Relaxed surfaces of CaSrNi2B2N2 (P21/m)

Miller indices refer to the conventional cell with roughly a = 7.2 Å, b = 3.6 Å, c = 7.6 Å, beta = 90.2°. A slab's termination, or an adsorbate's site, needn't be the most stable one. Unless it was free, the lattice is the bulk crystal's, which may come from another functional.

A (001) slab (8 B, 4 Ca, 8 N, 8 Ni and 4 Sr atoms), relaxed in r2SCAN+rVV10:
32
Lattice="3.581 0 0 0 7.2017 0 0 0 28.1556" pbc="T T F"
Sr 2.686 2.697 7.582
N 0.895 0.811 7.762
N 0.895 4.579 7.793
Ca 2.686 6.297 7.782
B 0.895 0.878 9.146
B 0.895 4.521 9.178
Ni 0.895 2.686 10.239
Ni 2.686 0.89 10.257
Ni 2.686 4.506 10.275
Ni 0.895 6.313 10.288
B 2.686 2.656 11.359
B 2.686 6.349 11.414
N 2.686 2.603 12.744
Ca 0.895 0.881 12.838
Sr 0.895 4.506 12.824
N 2.686 6.384 12.802
Sr 2.686 2.695 15.331
Ca 2.686 6.32 15.317
N 0.895 0.818 15.354
N 0.895 4.598 15.412
B 0.895 0.853 16.742
B 0.895 4.545 16.797
Ni 2.686 0.889 17.868
Ni 0.895 2.695 17.881
Ni 2.686 4.516 17.917
Ni 0.895 6.311 17.899
B 2.686 2.681 18.977
B 2.686 6.323 19.009
Ca 0.895 0.905 20.374
N 2.686 2.623 20.363
N 2.686 6.391 20.393
Sr 0.895 4.505 20.573

A (001) slab with B2CaNi2Sr beyond the crystal's formula (16 B, 8 Ca, 14 N, 16 Ni and 8 Sr atoms), relaxed in r2SCAN+rVV10:
62
Lattice="3.581 0 0 0 14.4034 0 0 0 28.1556" pbc="T T F"
Sr 2.686 9.915 7.544
Sr 2.686 2.616 7.582
N 0.895 11.783 7.739
Ca 2.686 13.488 7.746
N 0.895 0.828 7.757
Ca 2.686 6.407 7.807
N 0.895 8 7.773
B 0.895 11.728 9.123
B 0.895 0.838 9.152
B 0.895 8.13 9.165
B 0.895 4.513 9.404
Ni 0.895 2.685 10.195
Ni 2.686 4.504 10.183
Ni 0.895 6.312 10.249
Ni 0.895 9.922 10.229
Ni 2.686 0.862 10.255
Ni 2.686 8.127 10.266
Ni 2.686 11.711 10.257
Ni 0.895 13.489 10.277
B 2.686 2.648 11.336
B 2.686 6.363 11.4
B 2.686 9.899 11.374
B 2.686 13.519 11.424
N 2.686 2.597 12.722
Ca 0.895 0.88 12.828
Sr 0.895 4.509 12.812
N 2.686 6.39 12.79
Ca 0.895 8.084 12.845
N 2.686 9.81 12.754
N 2.686 13.581 12.809
Sr 0.895 11.71 12.855
N 0.895 0.822 15.347
Sr 2.686 2.694 15.301
Ca 2.686 6.319 15.311
Sr 2.686 9.894 15.344
Ca 2.686 13.524 15.327
N 0.895 4.594 15.401
N 0.895 8.013 15.366
N 0.895 11.806 15.434
B 0.895 0.884 16.732
B 0.895 4.505 16.782
B 0.895 8.04 16.756
B 0.895 11.756 16.819
Ni 2.686 0.915 17.879
Ni 0.895 2.692 17.898
Ni 2.686 4.482 17.926
Ni 0.895 6.277 17.89
Ni 2.686 8.091 17.907
Ni 0.895 13.542 17.9
Ni 0.895 9.899 17.973
Ni 2.686 11.718 17.96
B 2.686 9.891 18.751
B 2.686 2.675 19.033
B 2.686 6.273 18.991
B 2.686 13.565 19.003
Ca 0.895 7.996 20.349
Ca 0.895 0.916 20.41
N 2.686 2.62 20.417
N 2.686 6.403 20.383
N 2.686 13.575 20.398
Sr 0.895 4.488 20.612
Sr 0.895 11.787 20.574

A (001) slab with B2Ca2Ni4Sr2 beyond the crystal's formula (14 B, 8 Ca, 12 N, 16 Ni and 8 Sr atoms), relaxed in r2SCAN+rVV10:
58
Lattice="7.1621 0 0 0 7.2017 0 0 0 28.1556" pbc="T T F"
Sr 2.675 2.638 7.673
Sr 6.278 2.637 7.673
N 0.896 0.821 7.818
N 4.476 0.826 7.799
Ca 2.679 6.422 7.872
Ca 6.274 6.422 7.872
B 0.896 0.888 9.235
B 4.476 0.892 9.211
B 4.476 4.519 9.489
Ni 4.475 2.695 10.228
Ni 2.664 4.515 10.233
Ni 6.289 4.516 10.229
Ni 2.692 0.898 10.295
Ni 6.261 0.898 10.293
Ni 0.898 2.682 10.272
Ni 0.896 6.317 10.31
Ni 4.476 6.318 10.271
B 6.297 2.714 11.339
B 2.657 2.712 11.351
B 2.658 6.31 11.405
B 6.295 6.31 11.403
N 2.688 2.598 12.736
N 6.265 2.598 12.723
Ca 0.896 0.879 12.841
Ca 4.476 0.879 12.842
Sr 4.476 4.51 12.826
N 2.686 6.387 12.796
N 6.266 6.387 12.794
Sr 0.896 4.509 12.856
Sr 2.686 2.692 15.33
Sr 6.266 2.693 15.299
Ca 2.686 6.323 15.313
Ca 6.266 6.322 15.314
N 0.896 0.815 15.362
N 4.476 0.814 15.36
N 0.897 4.604 15.433
N 4.474 4.603 15.42
B 0.867 0.892 16.753
B 4.504 0.892 16.75
B 0.865 4.488 16.817
B 4.505 4.49 16.805
Ni 6.266 0.884 17.845
Ni 2.686 0.884 17.885
Ni 0.873 2.685 17.926
Ni 4.498 2.687 17.922
Ni 2.687 4.507 17.927
Ni 6.264 4.519 17.883
Ni 0.901 6.304 17.862
Ni 4.47 6.304 17.86
B 2.686 2.683 18.667
B 2.686 6.31 18.945
B 6.266 6.314 18.92
Ca 0.888 0.78 20.284
Ca 4.483 0.78 20.284
N 6.266 6.38 20.338
N 2.686 6.376 20.357
Sr 0.884 4.565 20.483
Sr 4.487 4.564 20.483

A (001) slab with Sr2 beyond the crystal's formula (16 B, 8 Ca, 16 N, 16 Ni and 10 Sr atoms), relaxed in r2SCAN+rVV10:
66
Lattice="3.581 0 0 0 14.4034 0 0 0 33.1302" pbc="T T F"
Sr 0.895 12.26 7.701
Sr 2.686 2.698 10.019
Sr 2.686 9.808 10.082
N 0.895 11.833 10.122
Ca 2.686 6.27 10.244
N 0.895 0.853 10.294
N 0.895 4.563 10.281
N 0.895 7.962 10.264
Ca 2.686 13.601 10.441
B 0.895 11.728 11.537
B 0.895 8.054 11.646
B 0.895 0.92 11.682
B 0.895 4.514 11.665
Ni 0.895 2.705 12.75
Ni 2.686 8.088 12.746
Ni 0.895 9.915 12.675
Ni 2.686 11.705 12.684
Ni 2.686 0.911 12.781
Ni 2.686 4.508 12.771
Ni 0.895 6.303 12.784
Ni 0.895 13.496 12.771
B 2.686 9.857 13.818
B 2.686 2.681 13.877
B 2.686 6.344 13.914
B 2.686 13.552 13.89
N 2.686 9.817 15.201
Ca 0.895 0.894 15.336
N 2.686 2.614 15.261
Sr 0.895 4.516 15.333
N 2.686 6.388 15.303
Ca 0.895 8.085 15.317
Sr 0.895 11.708 15.292
N 2.686 13.586 15.278
Sr 2.686 2.707 17.838
Ca 2.686 6.33 17.813
N 0.895 8.027 17.827
Sr 2.686 9.899 17.797
Ca 2.686 13.522 17.794
N 0.895 0.829 17.853
N 0.895 4.598 17.929
N 0.895 11.801 17.869
B 0.895 0.863 19.24
B 0.895 8.071 19.216
B 0.895 4.558 19.312
B 0.895 11.734 19.253
Ni 2.686 8.112 20.346
Ni 0.895 13.504 20.35
Ni 2.686 0.919 20.36
Ni 0.895 2.71 20.446
Ni 0.895 6.327 20.384
Ni 0.895 9.908 20.36
Ni 2.686 11.71 20.38
Ni 2.686 4.501 20.456
B 2.686 13.495 21.448
B 2.686 6.362 21.484
B 2.686 9.901 21.466
B 2.686 2.687 21.593
Ca 0.895 0.815 22.689
N 2.686 9.852 22.849
N 2.686 13.563 22.837
N 2.686 6.453 22.866
Ca 0.895 8.145 22.886
N 2.686 2.582 23.009
Sr 0.895 4.607 23.048
Sr 0.895 11.717 23.111
Sr 2.686 2.155 25.429
